Relaxed structures: amorphous SiO2/HfO2 with an oxide layer of 75% Nd and 25% Hg

Each slab has the added oxide between SiO2 below and HfO2 above. Learned potentials melted, quenched and relaxed it. DFT then relaxed only its middle, for up to 12 steps.

A slab (Hf24Hg2Nd6O107Si24), relaxed in r2SCAN:
163
Lattice="10.5 0 0 0 10.5 0 0 0 29" pbc="T T F"
O 2.804 2.815 5.098
O 8.186 3.61 5.08
O 5.684 2.677 5.246
O 4.209 0.537 5.309
O 9.304 6.249 5.336
O 0.268 4.088 5.419
O 7.726 0.898 5.463
O 0.856 7.983 5.521
Si 4.201 2.12 5.671
O 6.186 9.282 5.742
Si 7.235 2.443 5.754
Si 9.264 4.665 5.753
O 3.549 8.567 5.829
O 8.827 8.846 5.762
Si 1.425 3.113 5.99
Si 9.853 7.605 6.072
Si 4.667 9.713 6.13
Si 7.643 9.903 6.155
O 0.707 1.694 6.384
Si 2.077 8.446 6.504
O 1.689 9.894 7.109
O 4.124 2.274 7.277
O 8.797 4.752 7.307
O 7.365 2.613 7.376
O 1.978 3.761 7.375
Si 0.971 0.713 7.666
O 2.145 7.383 7.737
O 10.065 7.369 7.698
O 4.688 10.034 7.718
O 7.71 10.076 7.766
Si 2.926 2.761 8.244
Si 7.881 3.848 8.294
O 10.11 0.345 8.429
O 1.993 1.491 8.674
Si 0.854 7.152 8.702
O 6.57 4.713 8.764
Si 8.67 10.364 9.052
Si 4.554 10.287 9.279
O 0.785 5.733 9.497
O 3.525 3.414 9.572
O 8.716 3.592 9.631
O 5.005 1.295 9.674
O 3.089 9.932 9.828
O 1.075 8.26 9.903
O 5.687 9.332 9.883
O 8.469 1.092 10.09
O 8.288 9.121 10.125
O 0.89 3.192 10.26
Si 6.148 4.995 10.304
O 5.131 6.227 10.409
Si 4.49 2.545 10.558
Si 0.853 4.705 10.781
Si 2.232 8.957 10.852
O 5.621 3.61 10.968
Si 6.856 9.279 10.969
Hg 1.229 1.459 11.188
Si 8.578 4.07 11.183
O 7.466 5.253 11.23
O 3.52 8.061 11.351
Si 4.896 7.263 11.645
Si 8.25 1.149 11.711
O 9.944 4.775 11.667
O 2.021 5.011 11.849
O 6.963 0.133 11.888
O 3.836 2 11.907
O 6.322 8.053 11.885
O 1.488 10.051 11.852
O 8.102 2.748 12.027
O 1.303 7.734 12.665
O 9.366 0.639 12.753
O 4.507 6.453 12.984
Hf 2.304 6.268 13.364
Nd 10.317 9.135 13.514
Hf 3.919 2.571 13.822
O 2.081 2.058 14.2
Hg 0.578 3.415 14.23
O 4.006 4.427 14.337
O 9.121 3.802 14.643
O 0.8 5.729 14.599
O 5.885 7.892 14.739
O 8.45 8.083 14.733
Hf 5.029 6.096 14.984
O 7.235 10.437 15.14
O 4.523 1.379 15.184
O 3.15 6.83 15.295
Si 7.091 8.826 15.272
Nd 8.848 1.664 15.413
O 0.181 10.473 15.439
O 6.624 5.063 15.619
Nd 8.896 5.869 15.585
O 0.451 7.944 15.845
Nd 2.46 0.869 16.292
Hf 1.646 6.352 16.532
O 1.985 4.393 16.673
Si 0.156 9.327 16.654
O 7.314 2.53 16.754
O 6.692 8.765 16.921
Nd 5.894 0.645 17.15
O 3.95 10.001 17.27
O 9.236 9.272 17.376
O 9.956 2.423 17.564
O 4.861 2.78 17.635
Hf 6.388 4.113 17.551
O 10.341 5.641 17.565
O 4.998 5.887 17.566
O 7.708 6.033 17.735
O 1.301 9.765 17.662
Hf 0.961 3.674 18.183
Hf 6.295 7.406 18.241
O 2.17 1.973 18.289
O 2.452 7.015 18.279
O 7.655 0.584 18.922
O 7.648 3.901 19.11
Nd 3.009 9.322 19.133
Hf 8.768 2.235 19.221
Hf 3.816 2.543 19.308
Hf 3.708 5.806 19.292
Hf 9.136 6.021 19.251
Hf 8.912 9.51 19.343
O 2.441 4.266 19.462
O 7.681 7.81 19.553
O 4.639 0.754 19.702
O 4.814 7.623 19.671
O 10.199 7.691 19.743
O 10.094 0.637 19.826
O 10.162 4.189 19.759
O 5.014 4.26 19.758
O 3.708 2.442 21.411
O 8.958 2.45 21.414
O 3.713 5.948 21.41
O 8.961 5.947 21.416
O 8.962 9.447 21.415
O 3.711 9.454 21.415
O 0.986 2.448 21.611
O 6.236 2.445 21.608
O 0.989 5.946 21.605
O 6.239 5.948 21.612
O 0.988 9.447 21.613
O 6.241 9.448 21.606
Hf 5.122 0.696 21.899
Hf 10.374 0.697 21.899
Hf 5.125 4.196 21.894
Hf 10.372 4.197 21.899
Hf 5.126 7.698 21.896
Hf 10.375 7.696 21.899
Hf 2.46 2.446 22.998
Hf 7.707 2.446 22.999
Hf 2.461 5.945 22.994
Hf 7.711 5.946 23.002
Hf 2.46 9.447 23
Hf 7.71 9.447 22.998
O 1.312 0.697 23.426
O 3.753 0.698 23.374
O 6.561 0.696 23.425
O 9.002 0.699 23.37
O 1.313 4.199 23.424
O 3.755 4.196 23.364
O 6.562 4.197 23.423
O 9.004 4.198 23.374
O 1.314 7.694 23.425
O 3.755 7.699 23.366
O 6.563 7.7 23.427
O 9.005 7.697 23.372

A slab (Hf24Hg2Nd6O107Si24), relaxed in r2SCAN:
163
Lattice="10.5 0 0 0 10.5 0 0 0 29" pbc="T T F"
O 7.322 1.73 5.087
O 6.641 9.567 5.166
O 9.236 10.458 5.195
O 0.609 8.67 5.311
O 7.77 4.581 5.404
O 7.495 7.1 5.353
Si 7.697 0.242 5.639
O 1.306 0.767 5.555
O 10.034 6.24 5.618
O 2.22 6.694 5.812
O 4.83 7.526 5.754
Si 0.179 10.134 5.85
Si 6.352 8.117 5.898
O 3.028 2.708 6.025
Si 7.357 3.101 5.993
Si 8.454 5.959 5.995
O 4.219 4.967 6.115
Si 0.727 7.261 6.112
Si 3.73 6.478 6.379
O 5.844 3.1 6.61
Si 1.938 1.7 6.727
Si 4.263 3.494 6.781
O 8.655 2.882 6.922
O 7.672 0.173 7.273
O 0.671 2.4 7.528
O 6.643 8.289 7.481
O 0.143 10.117 7.48
O 8.443 6.073 7.628
O 0.541 7.594 7.713
O 2.887 0.908 7.814
O 3.634 6.554 7.976
Si 9.725 2.888 8.109
Si 7.491 9.409 8.282
O 3.903 3.24 8.374
Si 0.024 8.908 8.561
O 10.012 4.357 8.744
O 8.896 8.743 8.729
Si 8.843 5.431 9.043
Si 3.299 1.857 9.128
O 9.061 1.902 9.243
Si 3.327 6.639 9.614
O 6.862 9.993 9.64
O 7.511 4.809 9.693
Nd 6.251 2.752 9.753
O 1.73 6.299 9.815
O 0.76 9.23 9.902
O 4.527 1.332 9.971
O 2.092 2.45 10.041
O 4.03 5.321 10.345
O 9.563 6.25 10.273
O 3.797 7.939 10.374
Si 9.093 1.536 10.858
Si 0.618 6.022 10.934
Si 7.386 9.718 11.189
O 8.898 10.439 11.247
O 0.051 1.855 11.413
O 7.8 2.291 11.41
Si 1.287 2.917 11.369
O 0.7 4.43 11.358
O 7.424 8.18 11.64
O 5.627 3.84 11.712
Si 4.548 5.069 11.865
Nd 7.553 5.745 11.946
O 6.274 0.011 12.043
Nd 0.755 9.309 12.082
O 0.597 7.059 12.15
O 5.41 6.345 12.388
Nd 4.862 8.657 12.38
O 2.108 2.62 12.705
O 2.847 9.548 12.864
O 3.409 4.805 12.985
Nd 6.346 2.005 13.412
O 7.686 3.871 13.686
Si 2.993 3.449 13.828
O 8.567 6.144 14
O 4.292 2.538 14.117
O 10.3 1.657 14.178
Hg 2.71 0.17 14.528
O 7.931 0.198 14.507
O 10.36 9.595 14.497
Hg 9.418 7.825 14.632
O 5.533 9.732 14.719
Si 9.518 0.466 14.904
Si 8.315 4.759 14.871
O 2.072 3.827 15.127
O 9.702 4.273 15.543
Si 6.833 9.921 15.612
Hf 0.415 2.706 15.914
O 2.066 1.255 16.045
O 7.307 4.988 16.097
O 7.543 8.557 16.208
O 9.547 1.054 16.42
O 6.734 0.509 16.813
Nd 2.877 4.778 17.615
O 1.406 2.913 17.707
O 9.445 3.015 17.818
O 9.397 6.503 17.759
O 1.514 6.709 17.754
O 4.134 6.807 17.813
O 4.055 2.676 17.851
Hf 8.244 4.736 17.855
O 1.371 9.841 17.872
O 3.936 9.973 17.9
Hf 2.621 1.133 18.026
Hf 8.1 1.343 18.122
Hf 8.075 8.024 18.152
O 8.915 9.891 18.242
Hf 2.625 8.271 18.31
O 6.962 3.237 18.379
O 7.012 6.118 18.659
O 6.407 8.475 19.157
Hf 5.275 2.811 19.38
Hf 0.222 6.45 19.392
Hf 5.269 6.626 19.402
Hf 0.061 9.96 19.445
O 6.514 1.041 19.459
Hf 0.214 3.041 19.46
O 1.381 4.739 19.522
Hf 5.206 10.043 19.467
O 1.258 1.219 19.571
O 4.422 4.73 19.71
O 9.303 4.728 19.84
O 1.282 8.22 19.822
O 3.949 1.205 19.928
O 9.258 1.314 19.878
O 9.255 8.08 19.897
O 3.965 8.264 19.946
O 5.176 2.975 21.553
O 10.428 2.97 21.56
O 5.178 6.472 21.551
O 10.43 6.476 21.559
O 5.178 9.973 21.553
O 10.429 9.972 21.563
O 2.647 2.973 21.745
O 7.9 6.476 21.747
O 2.651 9.976 21.746
O 7.902 2.975 21.753
O 2.651 6.474 21.753
O 7.903 9.973 21.753
Hf 3.767 1.225 22.032
Hf 9.019 1.224 22.045
Hf 3.764 4.723 22.035
Hf 9.015 4.727 22.038
Hf 3.767 8.225 22.032
Hf 9.019 8.224 22.044
Hf 1.181 2.972 23.143
Hf 6.428 2.973 23.139
Hf 1.181 6.473 23.143
Hf 6.428 6.473 23.138
Hf 1.185 9.973 23.144
Hf 6.431 9.972 23.139
O 5.135 1.226 23.506
O 10.386 1.225 23.52
O 5.13 4.724 23.51
O 10.383 4.728 23.511
O 5.135 8.225 23.507
O 10.389 8.223 23.518
O 2.33 1.224 23.562
O 7.575 1.223 23.566
O 2.325 4.72 23.563
O 7.573 4.726 23.562
O 2.331 8.227 23.562
O 7.577 8.221 23.566

A slab (Hf24Hg2Nd6O107Si24), relaxed in r2SCAN:
163
Lattice="10.5 0 0 0 10.5 0 0 0 29" pbc="T T F"
O 9.89 1.242 5.032
O 2.17 0.05 5.072
O 4.675 0.869 5.097
O 7.197 1.579 5.274
O 4.207 8.718 5.434
O 5.341 3.475 5.553
Si 0.76 0.581 5.725
Si 3.661 10.243 5.702
Si 5.706 1.906 5.817
O 4.379 6.017 5.811
O 2.787 3.875 5.914
Si 8.631 1.666 6.025
Si 4.265 4.461 6.266
Si 4.683 7.5 6.424
O 0.191 9.733 6.431
O 1.183 1.843 6.65
O 8.65 3.185 6.614
O 0.354 4.46 6.582
O 6.298 7.531 6.686
Si 1.56 3.396 6.861
O 8.454 5.859 6.989
Si 9.352 4.511 7.218
O 8.646 0.603 7.267
O 3.704 10.429 7.327
O 5.608 1.663 7.434
Si 7.62 7.162 7.573
O 8.622 8.437 7.57
Si 9.533 9.768 7.574
O 3.813 7.754 7.78
O 4.452 4.374 7.891
Si 4.726 0.668 8.357
O 2.054 3.38 8.407
O 9.582 4.357 8.814
O 6.87 6.756 8.935
Si 3.233 4.354 8.973
O 10.25 10.003 9.004
O 2.634 5.837 9.139
Si 3.025 7.386 9.103
O 5.584 9.906 9.082
O 1.671 8.242 9.153
O 3.876 1.281 9.575
Si 0.838 9.34 9.992
O 4.115 7.811 10.211
O 3.847 3.892 10.367
Si 9.584 4.959 10.375
Si 5.236 8.967 10.38
Si 6.88 6.538 10.526
O 1.885 10.403 10.624
O 0.348 5.893 10.826
O 8.356 5.973 10.79
Si 3.307 0.583 10.944
O 5.869 5.401 11.082
O 6.445 8.057 11.086
O 10.498 8.57 11.142
O 6.041 2.647 11.217
O 9.469 3.65 11.292
Si 5.113 3.998 11.345
O 4.472 9.993 11.424
Si 0.454 7.16 11.896
O 3.172 1.682 12.098
O 7.072 0.163 12.176
O 2.056 7.425 12.2
Si 6.63 1.663 12.415
O 10.225 1.465 12.459
Si 9.399 2.839 12.697
O 4.49 3.883 12.855
O 7.802 2.573 13.1
Hg 9.337 10.27 13.145
O 10.066 7.024 13.196
Si 4.01 2.379 13.311
O 5.378 1.483 13.518
Si 2.862 7.785 13.588
O 4.413 7.237 13.691
Nd 5.664 9.187 13.816
O 3.107 9.38 13.915
O 9.842 3.72 13.963
O 3.137 2.418 14.618
O 8.298 9.144 14.585
O 2.06 6.992 14.765
Nd 1.33 3.951 15.165
Nd 10.255 7.643 15.393
Hg 7.792 0.409 15.602
Nd 8.052 4.25 15.648
Nd 2.648 0.325 15.779
Nd 4.066 6.508 16.063
O 5.531 9.043 16.053
O 7.071 2.207 16.192
O 10.235 5.461 16.183
O 6.245 5.55 16.173
O 0.994 9.338 16.216
O 1.089 2.027 16.279
O 2.458 4.948 16.844
O 4.862 0.588 17.887
O 7.769 4.053 17.895
O 2.253 7.443 17.889
O 7.452 7.402 17.944
O 10.195 7.473 17.945
O 7.383 0.221 17.971
O 2.235 0.291 18.039
O 10.132 0.307 18.113
O 5.121 3.844 18.079
Hf 0.947 5.721 18.056
O 4.907 7.22 18.073
Hf 6.192 9.05 18.12
Hf 6.312 2.102 18.183
O 0.071 3.803 18.186
Hf 0.872 1.924 18.28
Hf 6.392 5.621 18.31
Hf 1.006 9.111 18.322
O 2.54 2.334 19.389
Hf 3.682 0.403 19.518
O 2.508 5.492 19.526
Hf 8.842 7.404 19.541
Hf 8.761 0.302 19.581
O 7.751 2.153 19.602
Hf 3.79 3.908 19.591
Hf 9.019 3.902 19.55
Hf 3.532 7.342 19.564
O 7.786 5.629 19.819
O 2.484 9.102 19.811
O 7.676 9.073 19.791
O 4.998 9.174 19.833
O 10.306 5.684 19.917
O 5.037 2.079 20.017
O 10.228 2.076 20.039
O 5.053 5.622 20.024
O 10.237 9.086 20.01
O 3.877 0.373 21.664
O 9.127 0.37 21.657
O 3.886 3.866 21.663
O 9.137 3.86 21.659
O 3.879 7.375 21.667
O 9.131 7.37 21.659
O 1.155 0.371 21.858
O 6.405 0.369 21.859
O 1.164 3.868 21.851
O 6.414 3.868 21.851
O 1.157 7.37 21.858
O 6.406 7.371 21.86
Hf 0.043 2.119 22.143
Hf 5.292 2.12 22.146
Hf 0.048 5.615 22.142
Hf 5.297 5.617 22.147
Hf 0.042 9.12 22.144
Hf 5.29 9.121 22.152
Hf 2.626 0.371 23.248
Hf 7.878 0.368 23.244
Hf 2.63 3.868 23.245
Hf 7.881 3.865 23.242
Hf 2.628 7.37 23.248
Hf 7.88 7.368 23.244
O 3.921 2.12 23.62
O 9.171 2.115 23.617
O 3.924 5.619 23.616
O 9.175 5.614 23.61
O 3.919 9.125 23.624
O 9.171 9.12 23.614
O 1.478 2.123 23.673
O 6.731 2.121 23.672
O 1.484 5.617 23.671
O 6.736 5.616 23.672
O 1.478 9.12 23.671
O 6.731 9.119 23.674

A slab (Hf24Hg2Nd6O107Si24), relaxed in r2SCAN:
163
Lattice="10.5 0 0 0 10.5 0 0 0 29" pbc="T T F"
O 2.688 8.373 5.142
O 8.114 7.74 5.239
O 5.634 8.903 5.181
O 8.917 5.226 5.474
O 0.233 7.231 5.463
O 9.83 2.774 5.686
O 2.514 5.866 5.812
Si 4.132 8.754 5.844
O 7.098 3.295 5.89
Si 9.237 6.753 5.902
O 1.936 1.716 5.962
Si 1.753 7.309 5.989
Si 7.04 8.724 5.986
O 4.945 4.82 6.132
O 4.581 2.198 6.151
Si 8.638 3.799 6.187
O 7.721 10.191 6.205
Si 0.407 1.832 6.513
O 3.812 10.216 6.451
O 10.269 0.332 6.558
Si 5.612 3.394 6.555
Si 3.354 1.25 6.663
Si 3.883 5.871 6.707
O 4.424 7.41 6.732
Si 8.854 0.055 7.317
O 9.16 6.843 7.525
O 6.888 8.104 7.507
O 1.863 7.658 7.609
O 8.757 3.938 7.814
O 0.353 2.418 8.052
O 3.043 1.366 8.231
O 8.46 1.379 8.167
O 5.71 3.415 8.16
O 3.432 5.638 8.262
Si 8.254 7.881 8.379
O 9.001 9.326 8.362
Si 9.342 2.672 8.645
Si 2.546 6.866 8.887
O 3.568 7.913 9.547
Si 5.578 2.977 9.717
Si 3.116 1.491 9.802
O 7.907 7.287 9.801
O 1.466 6.294 9.919
O 6.199 1.45 9.951
O 3.924 0.187 10.248
O 3.995 2.831 10.159
O 9.312 2.789 10.283
O 1.715 1.329 10.582
O 6.293 4.153 10.608
O 5.733 9.115 10.707
Si 5.443 0.224 10.768
Si 4.448 8.037 10.908
O 5.113 6.521 11.076
O 0.59 4.279 11.348
Si 0.807 5.87 11.312
Si 8.414 7.298 11.309
O 9.844 6.56 11.421
Si 6.088 5.389 11.668
Si 9.953 3.193 11.767
O 8.482 8.815 11.872
Si 1.343 0.814 12.078
O 7.457 6.23 12.112
O 3.486 8.345 12.116
O 0.472 9.92 12.229
O 5.4 0.811 12.276
O 0.312 1.996 12.53
O 1.571 6.287 12.665
O 2.713 0.473 12.944
O 8.961 3.791 12.911
O 5.514 4.705 13.037
Si 9.545 9.382 13.004
Hg 3.569 5.578 13.287
Si 4.35 0.413 13.46
O 9.997 8.003 13.716
Nd 1.94 8.508 13.848
O 9.045 0.089 13.916
O 4.905 9.539 14.085
Nd 9.383 5.852 14.22
O 4.505 1.672 14.476
Nd 6.889 3.192 14.553
O 3.483 7.135 14.885
Hg 1.226 3.59 15.187
O 0.847 5.551 15.328
O 1.413 1.617 15.475
Hf 10.071 0.722 15.646
O 7.598 5.228 15.574
O 0.392 9.497 15.595
Hf 4.545 8.508 15.819
O 3.061 9.865 15.758
O 8.384 2.048 15.878
Hf 4.104 1.327 16.42
O 5.755 2.704 16.543
O 6.201 7.681 16.718
O 5.409 10.33 16.965
O 3.155 3.132 17.366
Hf 7.251 5.857 17.548
O 3.422 7.622 17.535
Nd 1.569 9.172 17.576
O 8.212 0.151 17.694
O 0.196 0.713 17.694
Hf 7.289 2.02 17.698
Nd 1.724 5.578 17.701
O 0.392 7.26 17.699
O 0.37 3.656 17.78
O 8.343 7.493 17.851
O 2.951 0.565 17.978
O 7.937 3.924 17.954
Hf 7 9.082 18.029
Hf 1.55 2.11 18.371
O 5.549 5.85 18.6
O 5.591 1.648 18.942
Nd 4.591 3.764 19.204
Hf 4.218 7.337 19.338
O 5.5 9.007 19.343
Hf 9.525 0.311 19.417
Hf 9.532 3.909 19.383
Hf 9.726 7.31 19.372
Hf 4.266 0.21 19.463
O 0.159 9.167 19.512
O 0.251 5.528 19.592
O 8.174 2.04 19.683
O 3.08 5.662 19.709
O 8.211 5.672 19.728
O 0.203 2.107 19.848
O 2.999 9.053 19.835
O 8.117 9.167 19.826
O 2.991 2.07 19.903
O 4.098 0.347 21.485
O 9.348 0.348 21.484
O 9.345 3.849 21.485
O 4.094 3.856 21.483
O 4.1 7.349 21.483
O 9.348 7.351 21.482
O 6.822 0.349 21.676
O 1.572 0.35 21.68
O 1.569 3.849 21.68
O 6.819 3.85 21.679
O 1.575 7.352 21.674
O 6.824 7.351 21.682
Hf 2.685 2.1 21.969
Hf 7.936 2.1 21.969
Hf 2.687 5.601 21.967
Hf 7.936 5.6 21.968
Hf 2.691 9.101 21.968
Hf 7.94 9.1 21.97
Hf 0.103 0.348 23.068
Hf 5.356 0.348 23.067
Hf 0.099 3.849 23.069
Hf 5.348 3.85 23.066
Hf 0.106 7.35 23.064
Hf 5.353 7.35 23.068
O 4.059 2.106 23.437
O 9.308 2.101 23.441
O 4.056 5.603 23.443
O 9.309 5.603 23.439
O 4.064 9.099 23.442
O 9.315 9.101 23.442
O 1.248 2.099 23.496
O 6.499 2.098 23.492
O 1.249 5.6 23.49
O 6.498 5.599 23.493
O 1.255 9.098 23.491
O 6.505 9.101 23.494

A slab (Hf24Hg2Nd6O107Si24), relaxed in r2SCAN:
163
Lattice="10.5 0 0 0 10.5 0 0 0 29" pbc="T T F"
O 8.064 9.692 5.007
O 6.904 7.275 5.248
O 8.141 2.042 5.448
O 1.685 6.778 5.518
O 9.667 7.594 5.522
O 1.143 9.414 5.512
O 4.306 6.373 5.644
Si 8.178 8.204 5.712
O 1.596 1.596 5.826
O 2.412 4.269 5.886
Si 8.206 0.493 6.002
Si 0.683 7.931 6.046
O 10.346 3.455 6.2
Si 2.838 5.842 6.171
Si 5.647 7.048 6.3
Si 0.858 0.258 6.394
O 9.749 0.4 6.516
Si 1.409 3.101 6.459
Si 8.802 3.103 6.525
O 8.108 4.556 6.7
O 5.395 8.51 7.03
O 6.993 0.261 7.096
O 7.948 8.412 7.333
O 6.148 6.028 7.449
O 0.767 7.976 7.676
O 2.857 6.079 7.766
Si 6.639 9.309 7.765
O 8.52 2.298 7.921
O 1.36 10.481 7.917
O 1.627 2.932 8.046
Si 7.375 5.182 8.017
Si 0.899 9.18 8.767
O 8.323 6.119 8.947
O 3.962 1.417 9.016
O 6.852 3.969 8.951
Si 2.784 2.574 9.196
O 5.91 9.652 9.197
Si 7.652 2.602 9.251
Si 2.816 5.507 9.268
O 3.511 4.041 9.41
O 10.014 9.525 9.519
O 6.504 1.575 9.642
O 1.243 5.392 9.696
Si 5.222 0.627 9.79
O 1.931 8.662 9.875
O 3.5 6.639 10.267
O 1.928 2.156 10.49
O 8.679 2.701 10.486
Si 8.24 6.478 10.544
O 8.302 8.132 10.846
Si 9.368 9.377 11.001
Si 2.461 7.712 11.072
Si 0.624 5.484 11.199
O 9.545 5.784 11.22
O 6.827 6.118 11.167
O 4.894 0.182 11.271
O 8.513 0.203 11.336
Nd 5.572 8.054 11.459
Si 8.881 1.733 11.798
O 1.44 6.726 11.892
Si 1.34 2.542 11.953
O 0.964 4.132 12.007
O 3.324 8.6 12.044
O 0.032 9.077 12.08
O 10.452 1.745 12.19
Hg 6.076 3.606 12.443
O 7.944 2.337 12.943
O 2.429 2.174 13.062
O 4.678 6.627 13.184
Nd 3.622 0.062 13.299
Hg 3.902 4.332 13.6
O 5.705 8.955 13.661
Si 0.113 9.533 13.718
O 9.119 10.002 13.999
O 1.411 10.375 14.016
Si 5.182 7.56 14.371
O 0.453 8.099 14.653
O 2.22 4.441 14.935
O 6.616 6.989 15.009
Nd 8.104 2.44 15.313
O 3.909 0.964 15.367
Nd 7.655 9.238 15.406
Nd 1.884 2.149 15.498
O 7.888 4.714 15.621
Nd 2.187 6.545 15.589
O 4.171 7.846 15.591
O 6.607 0.806 15.73
O 9.962 7.805 15.703
O 10.134 1.474 15.811
O 5.189 4.777 15.75
Si 6.598 5.584 15.912
Hf 4.991 0.923 17.031
O 3.537 2.658 17.371
O 6.301 6.213 17.436
O 6.153 9.42 17.418
O 8.785 9.728 17.425
O 6.09 2.76 17.471
O 0.924 6.149 17.489
O 8.793 2.801 17.622
O 0.868 2.871 17.6
O 3.585 6.19 17.55
O 0.839 9.75 17.619
O 3.697 9.796 17.608
O 8.947 6.257 17.724
Hf 10.012 0.971 17.796
Hf 4.688 4.323 17.804
Hf 4.651 8.02 17.857
Hf 10.021 8.037 17.878
Hf 9.92 4.489 18.062
Hf 2.204 2.655 19.137
Hf 7.307 2.669 19.099
Hf 2.159 6.2 19.143
Hf 2.233 9.829 19.11
Hf 7.336 9.771 19.079
Hf 7.459 6.275 19.16
O 8.509 0.951 19.251
O 3.24 4.418 19.293
O 3.223 7.983 19.306
O 8.492 8.07 19.325
O 6.006 0.925 19.412
O 3.229 1.012 19.418
O 0.706 1.031 19.517
O 5.932 4.479 19.461
O 8.47 4.465 19.456
O 0.701 7.874 19.52
O 5.927 7.888 19.506
O 0.69 4.558 19.59
O 1.825 2.722 21.208
O 7.081 2.718 21.216
O 1.83 6.217 21.208
O 7.081 6.212 21.213
O 1.825 9.715 21.207
O 7.075 9.721 21.215
O 4.551 2.718 21.401
O 9.801 2.722 21.412
O 4.553 6.218 21.409
O 9.802 6.221 21.404
O 4.549 9.72 21.41
O 9.795 9.718 21.399
Hf 0.411 0.968 21.688
Hf 5.666 0.97 21.699
Hf 0.416 4.472 21.693
Hf 5.668 4.467 21.696
Hf 0.415 7.971 21.689
Hf 5.664 7.969 21.696
Hf 3.078 2.717 22.792
Hf 8.329 2.719 22.802
Hf 3.078 6.217 22.795
Hf 8.331 6.218 22.797
Hf 3.075 9.717 22.794
Hf 8.329 9.717 22.796
O 1.779 0.968 23.16
O 4.22 0.972 23.22
O 7.032 0.972 23.175
O 9.474 0.963 23.216
O 1.78 4.473 23.17
O 4.222 4.463 23.215
O 7.032 4.468 23.174
O 9.476 4.473 23.221
O 1.782 7.97 23.165
O 4.223 7.967 23.22
O 7.035 7.967 23.166
O 9.476 7.97 23.217

A slab (Hf24Hg2Nd6O107Si24), relaxed in r2SCAN:
163
Lattice="10.5 0 0 0 10.5 0 0 0 29" pbc="T T F"
O 3.106 8.949 5.008
O 0.48 10.253 5.037
O 5.95 8.423 5.16
O 4.925 0.256 5.489
O 8.492 9.428 5.596
O 8.967 1.576 5.738
Si 4.584 9.181 5.686
Si 1.683 9.349 5.731
O 7.892 6.78 5.835
Si 9.61 0.079 5.916
Si 7.364 8.308 6.004
O 0.907 7.991 6.125
O 6.48 2.259 6.252
O 8.209 4.13 6.428
O 10.202 5.732 6.547
Si 5.309 1.259 6.693
Si 8.014 2.541 6.66
Si 8.597 5.654 6.779
O 2.145 10.183 7.043
O 3.987 2.076 7.062
Si 0.682 6.831 7.203
O 4.511 8.769 7.28
O 10.131 0.107 7.473
O 2.105 6.207 7.575
O 7.072 8.589 7.587
Si 1.116 0.447 8.037
O 5.833 0.377 7.956
O 1.533 2.036 8.022
O 8.243 2.182 8.232
Si 5.747 9.278 8.226
Si 3.064 2.583 8.26
O 3.358 4.165 8.327
O 8.265 6.064 8.328
O 0.012 7.313 8.608
Si 2.675 5.5 8.895
O 4.019 6.435 9.295
Si 9.167 6.832 9.441
O 1.455 10.498 9.566
O 3.369 1.905 9.716
Si 7.974 2.174 9.828
O 5.688 8.964 9.777
O 8.267 8.043 10.074
O 6.478 2.514 10.237
O 8.999 3.342 10.339
O 1.901 5.317 10.341
Si 2.16 1.137 10.496
O 8.413 0.729 10.561
O 9.535 5.887 10.682
Si 4.559 6.499 10.809
Si 6.838 8.322 10.751
O 0.999 2.167 10.936
O 6.053 6.937 11.156
Si 9.089 4.517 11.457
O 4.241 4.992 11.471
O 3.302 7.154 11.714
Si 2.66 5.561 11.808
O 2.828 0.573 11.854
O 6.944 9.35 11.984
Si 8.342 0.484 12.189
Nd 5.919 3.3 12.242
O 7.777 4.616 12.338
Si 0.307 2.511 12.354
O 10.38 4.068 12.401
O 9.452 1.714 12.711
O 7.068 1.198 12.915
O 9.103 9.766 12.979
Hg 5.297 10.125 13.03
O 2.143 5.264 13.239
Si 2.907 1.395 13.296
O 3.927 2.595 13.401
O 1.431 2.095 13.48
O 0.401 8.246 14.045
Hg 2.622 8.177 14.008
O 3.597 0.082 14.131
Si 9.819 9.429 14.404
O 6.36 3.123 14.536
O 10.208 0.398 15.012
Nd 8.47 2.126 15.013
Nd 2.82 4.155 15.224
O 5.358 5.471 15.36
O 8.894 8.706 15.581
Si 6.078 4.063 15.786
O 2.9 6.907 15.803
O 7.138 0.462 15.855
O 2.511 1.827 15.929
O 0.864 4.774 16.105
Nd 0.1 6.902 16.07
O 4.351 8.939 16.213
Nd 4.681 0.771 16.379
O 1.075 9.278 16.381
O 7.535 4.052 16.526
O 10.231 2.556 16.565
Hf 0.882 0.883 16.681
O 4.882 3.338 16.685
Hf 5.057 7.023 16.667
O 6.675 7.947 17.163
Hf 7.838 9.633 17.177
Hf 2.617 8.547 17.299
O 9.476 0.196 17.897
Hf 0.53 3.945 17.935
O 9.556 5.534 18.012
O 1.3 7.092 17.998
O 2.797 10.463 17.954
O 2.634 4.558 18.134
O 5.929 5.547 18.115
O 6.154 0.029 18.168
Hf 7.843 4.378 18.54
O 3.98 7.375 18.478
O 1.153 2.014 18.641
Hf 4.511 4.07 18.697
O 9.278 3.07 19.081
O 8.459 8.156 19.108
O 6.431 3.047 19.155
O 4.067 2.224 19.305
Hf 9.663 1.153 19.643
Hf 2.589 0.894 19.72
Hf 2.357 6.367 19.688
Hf 9.826 6.845 19.749
Nd 6.32 7.363 19.658
Hf 5.958 1.152 19.766
O 0.795 5.098 20.059
O 7.842 0.408 20.232
O 7.898 5.602 20.167
O 0.79 0.102 20.281
O 4.19 5.3 20.253
O 0.976 7.71 20.337
O 4.355 10.408 20.296
O 2.579 1.259 21.875
O 6.08 1.259 21.879
O 9.58 1.26 21.879
O 2.581 6.511 21.884
O 6.08 6.507 21.882
O 9.584 6.511 21.881
O 2.584 3.984 22.074
O 6.082 3.98 22.075
O 9.583 3.984 22.079
O 2.583 9.232 22.077
O 6.084 9.23 22.073
O 9.582 9.232 22.075
Hf 0.833 5.099 22.366
Hf 4.333 5.098 22.364
Hf 7.833 5.096 22.363
Hf 0.832 10.347 22.36
Hf 4.334 10.345 22.359
Hf 7.834 10.347 22.362
Hf 2.583 2.509 23.461
Hf 6.082 2.508 23.465
Hf 9.583 2.509 23.465
Hf 2.582 7.761 23.469
Hf 6.082 7.76 23.465
Hf 9.582 7.76 23.466
O 0.832 1.214 23.832
O 4.332 1.213 23.83
O 7.833 1.213 23.836
O 0.831 6.465 23.84
O 4.334 6.464 23.837
O 7.833 6.464 23.835
O 0.835 3.654 23.889
O 4.332 3.655 23.889
O 7.831 3.654 23.891
O 0.832 8.908 23.889
O 4.334 8.906 23.89
O 7.831 8.905 23.89
